Relaxed crystal structures

Y4TeSe3 (P63/mmc), relaxed in r2SCAN+rVV10:
{"group": "P6_3/mmc", "cell": {"a": 4.087, "c": 27.548}, "sites": [["Y", "4e", 0, 0, 0.1767], ["Y", "4f", "1/3", "2/3", 0.0631], ["Te", "2c", "1/3", "2/3", 0.25], ["Se", "2a", 0, 0, 0], ["Se", "4f", "1/3", "2/3", 0.6196]]}

CaY2Te4 (P2/m), relaxed in r2SCANh:
{"group": "P2/m", "cell": {"a": 7.535, "b": 4.411, "c": 7.714, "beta": 107.91}, "sites": [["Ca", "1a", 0, 0, 0], ["Y", "1f", 0, 0.5, 0.5], ["Y", "1g", 0.5, 0, 0.5], ["Te", "2m", 0.2446, 0, 0.7373], ["Te", "2n", 0.2596, 0.5, 0.255]]}

Y4AgTe (Pnma), relaxed in r2SCAN+rVV10:
{"group": "Pnma", "cell": {"a": 8.401, "b": 4.036, "c": 19.424}, "sites": [["Y", "4c", 0.0204, 0.25, 0.2168], ["Y", "4c", 0.0189, 0.25, 0.9291], ["Y", "4c", 0.1269, 0.25, 0.4398], ["Y", "4c", 0.1567, 0.25, 0.6533], ["Ag", "4c", 0.2448, 0.25, 0.0515], ["Te", "4c", 0.2784, 0.25, 0.8115]]}

Y4OsTe (Pnma), relaxed in r2SCAN+rVV10:
{"group": "Pnma", "cell": {"a": 8.013, "b": 4.086, "c": 19.371}, "sites": [["Y", "4c", 0.0003, 0.25, 0.0669], ["Y", "4c", 0.0494, 0.25, 0.7869], ["Y", "4c", 0.1367, 0.25, 0.3572], ["Y", "4c", 0.1405, 0.25, 0.5452], ["Os", "4c", 0.2533, 0.25, 0.9491], ["Te", "4c", 0.2546, 0.25, 0.193]]}

TlY3Te2 (Immm), relaxed in r2SCAN+rVV10:
{"group": "Immm", "cell": {"a": 4.274, "b": 6.163, "c": 13.344}, "sites": [["Tl", "2a", 0, 0, 0], ["Y", "2d", 0.5, 0, 0.5], ["Y", "4j", 0.5, 0, 0.1606], ["Te", "4i", 0, 0, 0.3301]]}

Y4AgTe (P21/m), relaxed in r2SCAN+rVV10:
{"group": "P2_1/m", "cell": {"a": 8.42, "b": 4.136, "c": 9.523, "beta": 91.59}, "sites": [["Y", "2e", 0.0313, 0.25, 0.6591], ["Y", "2e", 0.5276, 0.25, 0.8368], ["Y", "2e", 0.1341, 0.25, 0.0793], ["Y", "2e", 0.6492, 0.25, 0.4539], ["Ag", "2e", 0.2661, 0.25, 0.3531], ["Te", "2e", 0.7584, 0.25, 0.1425]]}
